Relaxed crystal structures

AgTaO3 (Cmcm), relaxed in r2SCAN+rVV10:
{"group": "Cmcm", "cell": {"a": 3.036, "b": 10.649, "c": 7.61}, "sites": [["Ag", "4c", 0, 0.2513, 0.25], ["Ta", "4a", 0, 0, 0], ["O", "4c", 0.5, 0.4549, 0.25], ["O", "8f", 0.5, 0.1195, 0.039]]}

NaTaO3 (Cmcm), relaxed in r2SCAN+rVV10:
{"group": "Cmcm", "cell": {"a": 3.015, "b": 10.308, "c": 7.463}, "sites": [["Na", "4c", 0, 0.2603, 0.25], ["Ta", "4a", 0, 0, 0], ["O", "4c", 0, 0.9375, 0.25], ["O", "8f", 0, 0.3791, 0.5545]]}

Ag2WO4 (Pbam), relaxed in r2SCAN+rVV10:
{"group": "Pbam", "cell": {"a": 5.303, "b": 11.344, "c": 2.99}, "sites": [["W", "2a", 0, 0, 0], ["Ag", "4h", 0.0157, 0.3059, 0.5], ["O", "4h", 0.2222, 0.0432, 0.5], ["O", "4g", 0.3641, 0.3481, 0]]}

Ag2Th2O5 (C2/m), relaxed in r2SCAN+rVV10:
{"group": "C2/m", "cell": {"a": 13.879, "b": 3.746, "c": 6.471, "beta": 103.43}, "sites": [["Th", "4i", 0.1293, 0, -0.137], ["Ag", "4i", 0.3459, 0, 0.6209], ["O", "2a", 0, 0, 0], ["O", "4i", 0.3936, 0, 0.3449], ["O", "4i", 0.3053, 0, 0.9094]]}
